Relaxed structures from a DFT study of gaseous TiF2(OH)2; name: difluorodihydroxotitanium

They can include metastable forms and fragments. An ion may have rearranged or come apart. Learned potentials proposed many of the starting structures.

The neutral form of TiF2(OH)2 (2 F, 2 H, 2 O and 1 Ti atoms, singlet), relaxed in ωB97X-D3(BJ):
7
pbc="F F F"
Ti 0.192 -0.031 -0.419
F 0.147 -1.259 -1.686
F 0.82 1.47 -1.096
O -1.448 0.243 0.205
H -2.093 0.948 0.274
O 1.259 -0.579 0.899
H 1.124 -0.793 1.824

The cation of TiF2(OH)2 (2 F, 2 H, 2 O and 1 Ti atoms, charge +1, doublet), relaxed in ωB97X-D3(BJ):
7
pbc="F F F"
Ti 0.093 0.025 -0.572
F -0.313 -1.475 -1.304
F 1.075 1.038 -1.544
O -1.234 0.795 0.194
H -1.929 1.43 0.412
O 1.193 -0.5 1.131
H 1.115 -1.312 1.684

The anion of TiF2(OH)2 (2 F, 2 H, 2 O and 1 Ti atoms, charge -1, doublet), relaxed in ωB97X-D3(BJ):
7
pbc="F F F"
Ti 0.212 0.017 -0.547
F 0.492 -1.48 -1.644
F 0.707 1.575 -1.472
O -1.592 0.293 0.052
H -1.718 0.867 0.812
O 1.153 -0.329 1.091
H 0.746 -0.943 1.708
